Relaxed structures: I-42d CuAlS2(110) on F-43m CdTe(110)

3 cells of CuAlS2(110) on 4 of CdTe(110), with [1-11] along [001]; the film is strained by +2.0% and +1.0% in the plane and −1.3% along its normal. The learned potential PET-MAD placed the film on the substrate, for up to three pairs of terminations. DFT then relaxed up to 6 Å on each side of the interface, with the rest of the substrate held and the rest of the film rigid, and the same atoms of each slab alone.

The interface (30 Al, 40 Cd, 30 Cu, 60 S and 40 Te atoms), relaxed in r2SCAN+rVV10:
200
Lattice="0 6.5269 0 -18.4609 0 0 0 0 53.76" pbc="T T F"
Te -13.848 5.041 6.892
Te -9.233 5.041 6.892
Te -4.618 5.041 6.892
Te -0.002 5.041 6.892
Cd -16.157 3.733 7.698
Cd -11.542 3.733 7.698
Cd -6.927 3.733 7.698
Cd -2.311 3.733 7.698
Cd -13.847 6.459 9.312
Cd -9.231 6.459 9.312
Cd -4.616 6.459 9.312
Cd -0.001 6.459 9.312
Te -16.156 1.579 9.44
Te -11.541 1.579 9.44
Te -6.926 1.579 9.44
Te -2.31 1.579 9.44
Cd -16.153 3.264 11.702
Cd -11.538 3.264 11.702
Cd -6.923 3.264 11.702
Cd -2.308 3.264 11.702
Te -13.846 4.895 11.702
Te -9.23 4.895 11.702
Te -4.615 4.895 11.702
Te 0 4.895 11.702
Cd -13.846 0 14.01
Cd -9.23 0 14.01
Cd -4.615 0 14.01
Cd 0 0 14.01
Te -16.153 1.632 14.01
Te -11.538 1.632 14.01
Te -6.923 1.632 14.01
Te -2.308 1.632 14.01
Cd -16.153 3.264 16.318
Cd -11.538 3.264 16.318
Cd -6.923 3.264 16.318
Cd -2.308 3.264 16.318
Te -13.846 4.895 16.318
Te -9.23 4.895 16.318
Te -4.615 4.895 16.318
Te 0 4.895 16.318
Cd -13.846 0 18.625
Cd -9.23 0 18.625
Cd -4.615 0 18.625
Cd 0 0 18.625
Te -16.153 1.632 18.625
Te -11.538 1.632 18.625
Te -6.923 1.632 18.625
Te -2.308 1.632 18.625
Cd -16.153 3.264 20.933
Cd -11.538 3.264 20.933
Cd -6.923 3.264 20.933
Cd -2.308 3.264 20.933
Te -13.846 4.895 20.933
Te -9.23 4.895 20.933
Te -4.615 4.895 20.933
Te 0 4.895 20.933
Cd -13.846 0 23.24
Cd -9.23 0 23.24
Cd -4.615 0 23.24
Cd 0 0 23.24
Te -16.153 1.632 23.24
Te -11.538 1.632 23.24
Te -6.923 1.632 23.24
Te -2.308 1.632 23.24
Cd -16.259 3.354 25.381
Te -13.884 4.782 25.415
Cd -6.935 3.333 25.461
Cd -2.435 3.34 25.519
Te -4.696 4.961 25.554
Te -0.048 4.955 25.605
Cd -11.521 3.223 25.683
Te -9.217 4.95 25.701
Cd -18.245 0.65 27.418
Te -11.857 0.978 27.407
Te -2.463 1.255 27.412
Cd -14.553 6.454 27.515
Cd -8.959 0.493 27.733
Te -6.457 1.868 27.827
Te -16.018 2.203 27.897
Cd -4.472 5.955 28.228
S -3.64 3.845 29.79
S -15.761 5.493 29.786
Cu -2.801 1.649 29.937
S -12.688 3.635 29.935
Al -11.785 1.576 29.965
Al -5.803 3.363 29.976
S -6.621 5.517 30.014
S -9.572 1.51 30.082
Cu -14.967 3.396 30.081
S -0.375 1.18 30.254
Cu -8.766 6.039 30.488
Al -17.619 5.96 30.839
Cu -15.134 0.13 31.647
S -12.755 0.31 31.662
S -3.518 0.364 31.748
Al -5.798 0.175 31.808
S -0.505 4.484 31.817
Al -11.996 4.689 31.773
Cu -2.894 4.657 31.768
S -6.506 2.33 31.858
Al -18.071 2.417 31.934
S -15.808 2.354 31.913
S -9.698 4.578 31.902
Cu -8.786 2.438 31.973
Cu -12.006 1.342 33.597
S -12.719 3.563 33.633
Cu -18.092 5.674 33.6
S -9.669 1.297 33.748
S -0.456 1.315 33.731
Al -2.741 1.353 33.654
Al -14.974 3.494 33.685
Cu -5.76 3.517 33.681
S -3.452 3.518 33.681
S -15.761 5.637 33.687
Al -8.868 5.7 33.691
S -6.585 5.676 33.667
S -3.47 0.228 35.498
Al -15.018 0.261 35.521
S -12.745 0.268 35.544
Cu -5.786 0.273 35.522
Cu -18.093 2.448 35.522
S -15.778 2.404 35.498
Al -8.864 2.437 35.521
S -6.591 2.444 35.544
Cu -11.94 4.624 35.522
S -9.624 4.579 35.498
Al -2.711 4.612 35.521
S -0.437 4.619 35.544
S -9.667 1.354 37.341
S -3.514 3.53 37.341
S -15.821 5.705 37.341
Al -11.941 1.349 37.365
S -0.392 1.317 37.387
Cu -2.708 1.358 37.357
Cu -15.015 3.533 37.357
S -12.699 3.492 37.387
Al -5.788 3.525 37.365
Al -18.095 5.7 37.365
Cu -8.862 5.709 37.357
S -6.546 5.668 37.387
S -12.701 0.228 39.18
Cu -15.016 0.273 39.205
Al -5.788 0.261 39.203
S -3.514 0.268 39.226
Al -18.095 2.437 39.203
S -15.821 2.444 39.226
Cu -8.863 2.448 39.205
S -6.547 2.404 39.18
Al -11.941 4.612 39.203
S -9.668 4.619 39.226
Cu -2.709 4.624 39.205
S -0.394 4.579 39.18
Al -2.711 1.349 41.047
Cu -11.939 1.358 41.039
S -0.437 1.354 41.023
Al -15.018 3.525 41.047
S -12.744 3.53 41.023
Cu -5.785 3.533 41.039
Cu -18.092 5.709 41.039
Al -8.864 5.7 41.047
S -6.59 5.705 41.023
S -9.622 1.317 41.069
S -3.469 3.492 41.069
S -15.776 5.668 41.069
Al -15.013 0.23 42.898
S -3.484 0.2 42.855
S -12.738 0.268 42.885
S -15.792 2.376 42.855
Al -8.859 2.406 42.898
S -6.585 2.443 42.885
S -9.638 4.551 42.855
Al -2.706 4.581 42.898
S -0.431 4.619 42.885
Cu -5.796 0.274 42.964
Cu -18.103 2.45 42.964
Cu -11.95 4.625 42.964
S -9.688 1.277 44.677
Al -11.966 1.383 44.732
S -3.534 3.453 44.677
Al -5.813 3.559 44.732
S -15.841 5.628 44.677
Al -18.12 5.735 44.732
S -0.517 1.305 44.765
S -12.824 3.481 44.765
S -6.67 5.656 44.765
Cu -2.97 1.161 44.894
Cu -15.277 3.337 44.894
Cu -9.123 5.512 44.894
Cu -14.856 0.603 46.012
Al -5.416 0.553 45.952
Al -17.723 2.728 45.952
Cu -8.702 2.779 46.012
Al -11.569 4.904 45.952
Cu -2.548 4.954 46.012
S -12.663 0.236 46.519
S -6.509 2.412 46.519
S -0.355 4.588 46.519
S -3.504 0.219 46.882
S -15.811 2.395 46.882
S -9.658 4.571 46.882

The strained slab of I-42d CuAlS2(110) alone (30 Al, 30 Cu and 60 S atoms), relaxed in r2SCAN+rVV10:
120
Lattice="0 6.5269 0 -18.4609 0 0 0 0 30.24" pbc="T T F"
S -9.647 1.331 6.51
S -3.494 3.506 6.51
S -15.801 5.682 6.51
S -0.358 1.342 6.857
S -12.665 3.517 6.857
S -6.512 5.693 6.857
Al -11.579 1.647 7.419
Cu -2.56 1.691 7.351
Al -5.425 3.822 7.419
Cu -14.867 3.867 7.351
Al -17.733 5.998 7.419
Cu -8.713 6.043 7.351
Cu -15.256 0.105 8.494
Cu -9.101 2.28 8.494
Cu -2.949 4.456 8.494
S -12.822 0.226 8.629
S -6.668 2.402 8.628
S -0.515 4.577 8.628
S -3.538 0.21 8.721
Al -5.817 0.299 8.656
S -15.845 2.386 8.721
Al -18.125 2.475 8.656
S -9.691 4.561 8.721
Al -11.971 4.651 8.657
Cu -11.968 1.362 10.448
Cu -5.814 3.537 10.448
Cu -18.122 5.713 10.448
S -9.638 1.304 10.542
Al -2.712 1.333 10.509
S -0.437 1.371 10.506
Al -15.019 3.509 10.509
S -12.744 3.547 10.506
S -3.485 3.479 10.542
S -15.792 5.655 10.542
Al -8.865 5.685 10.509
S -6.59 5.723 10.506
S -3.475 0.237 12.334
S -15.783 2.412 12.334
S -9.629 4.588 12.334
Al -15.023 0.27 12.356
S -12.749 0.277 12.379
Cu -5.791 0.281 12.358
Al -8.869 2.445 12.356
Cu -18.098 2.457 12.358
S -6.596 2.452 12.379
Cu -11.944 4.632 12.358
Al -2.716 4.621 12.356
S -0.442 4.628 12.379
S -0.397 1.325 14.222
Al -11.946 1.358 14.2
S -9.672 1.363 14.177
Cu -2.713 1.366 14.193
Cu -15.02 3.542 14.193
S -12.704 3.501 14.222
Al -5.793 3.533 14.2
S -3.518 3.538 14.177
Al -18.1 5.709 14.2
S -15.826 5.714 14.177
Cu -8.867 5.717 14.193
S -6.551 5.676 14.222
S -12.706 0.237 16.016
Cu -15.021 0.281 16.041
Al -5.793 0.27 16.039
Al -18.1 2.445 16.039
S -6.552 2.412 16.016
Cu -8.868 2.457 16.041
Al -11.946 4.621 16.039
Cu -2.714 4.632 16.041
S -0.399 4.588 16.016
S -3.519 0.277 16.062
S -15.826 2.452 16.062
S -9.673 4.628 16.062
S -9.627 1.325 17.905
Cu -11.944 1.366 17.875
Al -2.716 1.358 17.883
S -0.442 1.363 17.859
Al -15.023 3.533 17.883
S -12.749 3.538 17.859
Cu -5.79 3.542 17.875
S -3.474 3.501 17.905
Cu -18.097 5.717 17.875
S -15.781 5.676 17.905
Al -8.869 5.709 17.883
S -6.595 5.714 17.859
Al -15.018 0.239 19.734
S -3.489 0.209 19.69
S -12.743 0.276 19.721
S -15.797 2.384 19.69
Al -8.864 2.414 19.734
S -6.59 2.452 19.721
S -9.643 4.56 19.69
Al -2.711 4.59 19.734
S -0.436 4.627 19.721
Cu -5.801 0.283 19.8
Cu -18.108 2.458 19.8
Cu -11.955 4.634 19.8
S -9.693 1.286 21.513
S -3.539 3.461 21.513
S -15.846 5.637 21.513
S -0.521 1.313 21.601
Al -11.971 1.392 21.568
S -12.829 3.489 21.601
Al -5.817 3.568 21.568
Al -18.125 5.743 21.568
S -6.675 5.665 21.601
Cu -2.975 1.169 21.73
Cu -15.282 3.345 21.73
Cu -9.128 5.521 21.73
Cu -14.861 0.611 22.848
Al -5.42 0.561 22.788
Al -17.728 2.737 22.788
Cu -8.707 2.787 22.848
Al -11.574 4.913 22.788
Cu -2.553 4.963 22.848
S -12.668 0.245 23.354
S -6.514 2.421 23.354
S -0.36 4.596 23.354
S -3.509 0.228 23.717
S -15.816 2.403 23.717
S -9.662 4.579 23.717
